Relaxed surfaces of SnGeTe2 (Pm)

Miller indices refer to the conventional cell with roughly a = 4.6 Å, b = 4.4 Å, c = 6.3 Å, beta = 92.8°. A slab's termination, or an adsorbate's site, needn't be the most stable one. Unless it was free, the lattice is the bulk crystal's, which may come from another functional.

A (010) slab (12 Ge, 12 Sn and 24 Te atoms), relaxed in r2SCAN+rVV10 with the first 12 atoms held:
48
Lattice="6.2336 0 0 0.3799 8.9478 0 0 0 40.1994" pbc="T T F"
Sn 0.003 0.025 17.94
Te 3.217 0.217 17.94
Sn 0.193 4.499 17.94
Te 3.407 4.691 17.94
Ge 3.084 2.078 20.1
Te 0.287 2.375 20.1
Ge 3.274 6.552 20.1
Te 0.476 6.849 20.1
Sn 0.003 0.025 22.26
Te 3.217 0.217 22.26
Sn 0.193 4.499 22.26
Te 3.407 4.691 22.26
Te 0.452 2.492 7.093
Ge 3.13 2.487 7.627
Sn 0.085 0.377 9.157
Sn 6.369 4.489 9.25
Te 3.339 0.392 9.423
Te 3.4 4.674 9.366
Te 0.309 2.371 11.388
Te 0.485 6.871 11.445
Ge 3.185 2.222 11.491
Ge 3.213 6.546 11.572
Sn 6.232 0.019 13.608
Te 3.24 0.237 13.621
Sn 6.395 4.638 13.598
Te 3.407 4.711 13.692
Ge 3.085 2.072 15.771
Te 0.286 2.375 15.756
Ge 3.279 6.576 15.836
Te 0.461 6.828 15.787
Ge 3.089 2.102 24.364
Te 0.271 2.354 24.413
Ge 3.275 6.546 24.429
Te 0.476 6.849 24.443
Te 3.217 0.237 26.508
Sn 6.205 0.164 26.601
Sn 6.422 4.493 26.592
Te 3.429 4.711 26.579
Ge 3.023 2.072 28.627
Ge 3.375 6.696 28.708
Te 0.295 2.397 28.754
Te 0.499 6.845 28.811
Te 3.211 0.201 30.834
Te 3.529 4.866 30.776
Sn 6.179 0.015 30.949
Sn 0.275 4.851 31.043
Ge 3.32 6.961 32.573
Te 0.642 6.966 33.106
